Relaxed surfaces of Ba3Hf2O7 (I4/mmm)

Miller indices refer to the conventional cell with roughly a = 4.2 Å, c = 21.9 Å. A slab's termination, or an adsorbate's site, needn't be the most stable one. Unless it was free, the lattice is the bulk crystal's, which may come from another functional.

A (100) slab with N2 added as an adsorbate (Ba24Hf16N2O56), relaxed in r2SCAN with the first 48 atoms held:
98
Lattice="8.3477 0 0 0 21.8145 0 0 0 22.0607" pbc="T T F"
O 0 2.115 6.664
O 4.174 2.115 6.664
O 0 8.795 6.69
O 4.174 8.795 6.69
O 0 13.02 6.69
O 4.174 13.02 6.69
O 0 19.7 6.664
O 4.174 19.7 6.664
O 2.087 0 6.801
O 6.261 0 6.801
Hf 2.087 2.118 6.779
Hf 6.261 2.118 6.779
Ba 2.087 6.802 6.812
Ba 6.261 6.802 6.812
Ba 2.087 10.907 6.822
Ba 6.261 10.907 6.822
Ba 2.087 15.012 6.812
Ba 6.261 15.012 6.812
Hf 2.087 19.696 6.779
Hf 6.261 19.696 6.779
O 2.087 4.198 6.936
O 6.261 4.198 6.936
O 2.087 17.617 6.936
O 6.261 17.617 6.936
Ba 0 0 8.737
Ba 4.174 0 8.737
O 2.087 2.091 8.737
O 6.261 2.091 8.737
Ba 0 4.06 8.737
Ba 4.174 4.06 8.737
O 0 6.715 8.737
O 4.174 6.715 8.737
Hf 0 8.795 8.737
O 2.087 8.816 8.737
Hf 4.174 8.795 8.737
O 6.261 8.816 8.737
O 0 10.907 8.737
O 4.174 10.907 8.737
Hf 0 13.019 8.737
O 2.087 12.998 8.737
Hf 4.174 13.019 8.737
O 6.261 12.998 8.737
O 0 15.099 8.737
O 4.174 15.099 8.737
Ba 0 17.755 8.737
Ba 4.174 17.755 8.737
O 2.087 19.724 8.737
O 6.261 19.724 8.737
O 2.088 0 10.902
O 6.26 0 10.902
O 0 2.083 10.865
Hf 2.087 2.109 10.932
O 4.174 2.083 10.866
Hf 6.261 2.109 10.932
Ba 2.088 6.849 10.925
Ba 6.26 6.849 10.925
O 0 8.877 10.867
O 4.174 8.878 10.867
O 0 12.94 10.865
O 4.174 12.937 10.866
Ba 2.082 14.961 10.923
Ba 6.266 14.961 10.923
O 0 19.733 10.864
Hf 2.087 19.705 10.931
O 4.174 19.731 10.866
Hf 6.261 19.705 10.931
O 2.087 4.188 11.009
O 6.261 4.188 11.009
Ba 2.081 10.912 10.981
Ba 6.267 10.912 10.98
O 2.085 17.627 11.008
O 6.262 17.627 11.008
O 0 6.718 12.677
O 4.174 6.721 12.677
O 0 15.095 12.689
O 4.174 15.094 12.679
Ba 0 0.001 12.807
Ba 4.174 0 12.808
Ba 0 4.111 12.818
Ba 4.174 4.113 12.818
Hf 0 8.793 12.826
Hf 4.174 8.797 12.826
Hf 0 13.025 12.848
Hf 4.174 13.019 12.824
Ba 0 17.708 12.817
Ba 4.174 17.699 12.814
O 2.087 8.793 12.945
O 6.261 8.793 12.945
O 0 10.903 12.888
O 4.174 10.908 12.89
O 2.09 13.02 12.941
O 6.257 13.02 12.941
O 2.087 2.064 12.954
O 6.261 2.064 12.954
O 2.084 19.75 12.953
O 6.263 19.75 12.953
N 0.004 12.765 15.392
N 0.007 12.522 16.457

A (100) slab with NH3 added as an adsorbate (Ba24H3Hf16NO56), relaxed in r2SCAN with the first 48 atoms held:
100
Lattice="8.3477 0 0 0 21.8145 0 0 0 22.0607" pbc="T T F"
O 0 2.115 6.664
O 4.174 2.115 6.664
O 0 8.795 6.69
O 4.174 8.795 6.69
O 0 13.02 6.69
O 4.174 13.02 6.69
O 0 19.7 6.664
O 4.174 19.7 6.664
O 2.087 0 6.801
O 6.261 0 6.801
Hf 2.087 2.118 6.779
Hf 6.261 2.118 6.779
Ba 2.087 6.802 6.812
Ba 6.261 6.802 6.812
Ba 2.087 10.907 6.822
Ba 6.261 10.907 6.822
Ba 2.087 15.012 6.812
Ba 6.261 15.012 6.812
Hf 2.087 19.696 6.779
Hf 6.261 19.696 6.779
O 2.087 4.198 6.936
O 6.261 4.198 6.936
O 2.087 17.617 6.936
O 6.261 17.617 6.936
Ba 0 0 8.737
Ba 4.174 0 8.737
O 2.087 2.091 8.737
O 6.261 2.091 8.737
Ba 0 4.06 8.737
Ba 4.174 4.06 8.737
O 0 6.715 8.737
O 4.174 6.715 8.737
Hf 0 8.795 8.737
O 2.087 8.816 8.737
Hf 4.174 8.795 8.737
O 6.261 8.816 8.737
O 0 10.907 8.737
O 4.174 10.907 8.737
Hf 0 13.019 8.737
O 2.087 12.998 8.737
Hf 4.174 13.019 8.737
O 6.261 12.998 8.737
O 0 15.099 8.737
O 4.174 15.099 8.737
Ba 0 17.755 8.737
Ba 4.174 17.755 8.737
O 2.087 19.724 8.737
O 6.261 19.724 8.737
O 2.086 0 10.9
O 6.261 0 10.9
O 0 2.082 10.861
Hf 2.087 2.108 10.929
O 4.174 2.08 10.867
Hf 6.261 2.108 10.929
Ba 2.08 6.856 10.913
Ba 6.267 6.856 10.913
O 0 8.875 10.871
O 4.173 8.874 10.863
O 0 12.949 10.863
O 4.174 12.935 10.87
Ba 2.089 14.966 10.922
Ba 6.259 14.966 10.922
O 0 19.732 10.865
Hf 2.087 19.705 10.93
O 4.174 19.736 10.863
Hf 6.26 19.705 10.93
O 2.087 4.186 11.005
O 6.261 4.186 11.005
Ba 2.063 10.89 10.993
Ba 6.285 10.89 10.993
O 2.09 17.629 11.008
O 6.257 17.628 11.008
O -0.001 6.699 12.692
O 4.172 6.714 12.683
O 0 15.115 12.67
O 4.174 15.098 12.677
Ba 0 4.088 12.815
Ba 4.174 4.119 12.805
Hf 4.173 8.791 12.817
Hf 0 13.031 12.821
Hf 4.174 13.019 12.824
Ba 0 17.702 12.816
Ba 4.173 17.699 12.815
Ba 0 21.81 12.804
Ba 4.174 21.81 12.805
Hf 0 8.733 12.892
O 2.093 8.785 12.935
O 6.252 8.784 12.934
O 4.174 10.904 12.908
O 8.346 10.944 12.898
O 2.079 2.066 12.953
O 6.271 2.066 12.953
O 2.088 13.032 12.958
O 6.26 13.033 12.959
O 2.089 19.754 12.953
O 6.257 19.754 12.953
H 8.309 10.291 14.911
N 8.33 9.312 15.208
H 7.504 9.114 15.757
H 0.813 9.155 15.762

A (100) slab with NH3 added as an adsorbate (Ba24H3Hf16NO56), relaxed in r2SCAN with the first 48 atoms held:
100
Lattice="8.3477 0 0 0 21.8145 0 0 0 22.0607" pbc="T T F"
O 0 2.115 6.664
O 4.174 2.115 6.664
O 0 8.795 6.69
O 4.174 8.795 6.69
O 0 13.02 6.69
O 4.174 13.02 6.69
O 0 19.7 6.664
O 4.174 19.7 6.664
O 2.087 0 6.801
O 6.261 0 6.801
Hf 2.087 2.118 6.779
Hf 6.261 2.118 6.779
Ba 2.087 6.802 6.812
Ba 6.261 6.802 6.812
Ba 2.087 10.907 6.822
Ba 6.261 10.907 6.822
Ba 2.087 15.012 6.812
Ba 6.261 15.012 6.812
Hf 2.087 19.696 6.779
Hf 6.261 19.696 6.779
O 2.087 4.198 6.936
O 6.261 4.198 6.936
O 2.087 17.617 6.936
O 6.261 17.617 6.936
Ba 0 0 8.737
Ba 4.174 0 8.737
O 2.087 2.091 8.737
O 6.261 2.091 8.737
Ba 0 4.06 8.737
Ba 4.174 4.06 8.737
O 0 6.715 8.737
O 4.174 6.715 8.737
Hf 0 8.795 8.737
O 2.087 8.816 8.737
Hf 4.174 8.795 8.737
O 6.261 8.816 8.737
O 0 10.907 8.737
O 4.174 10.907 8.737
Hf 0 13.019 8.737
O 2.087 12.998 8.737
Hf 4.174 13.019 8.737
O 6.261 12.998 8.737
O 0 15.099 8.737
O 4.174 15.099 8.737
Ba 0 17.755 8.737
Ba 4.174 17.755 8.737
O 2.087 19.724 8.737
O 6.261 19.724 8.737
O 0.004 2.072 10.868
Hf 2.091 2.099 10.918
O 4.176 2.075 10.864
Hf 6.265 2.123 10.937
Ba 2.09 6.849 10.929
O 0.011 8.878 10.87
O 4.166 8.879 10.869
O 0.001 12.945 10.866
O 4.175 12.945 10.866
Ba 2.088 14.98 10.917
Ba 6.262 14.98 10.916
O 0.001 19.728 10.862
Hf 2.088 19.705 10.925
O 4.175 19.727 10.863
Hf 6.262 19.709 10.926
O 2.09 21.806 10.881
O 6.263 21.812 10.901
O 2.091 4.181 11.01
O 6.268 4.187 10.998
Ba 6.263 6.831 10.968
Ba 2.089 10.925 10.975
Ba 6.262 10.925 10.972
O 2.089 17.625 11
O 6.263 17.626 10.997
O 4.183 6.756 12.739
O 8.344 6.757 12.743
O 0.001 15.109 12.671
O 4.177 15.108 12.671
Ba 0.003 -0.002 12.802
Ba 4.177 -0.002 12.802
Hf 4.18 8.836 12.828
Hf 8.346 8.836 12.828
Hf 0.002 13.043 12.825
Hf 4.176 13.043 12.825
Ba 0 17.72 12.819
Ba 4.178 17.719 12.819
O 2.094 2.022 12.939
Ba 0.063 4.065 12.877
Ba 4.132 4.054 12.872
O 6.263 8.836 12.932
O 0.008 10.931 12.886
O 4.171 10.93 12.884
O 2.089 13.039 12.939
O 6.263 13.035 12.941
O 2.087 19.745 12.949
O 6.259 2.052 12.959
O 2.089 8.804 12.96
O 6.263 19.733 12.951
H 1.288 6.292 14.119
H 2.888 6.27 14.08
N 2.09 5.739 14.47
H 2.118 5.854 15.478
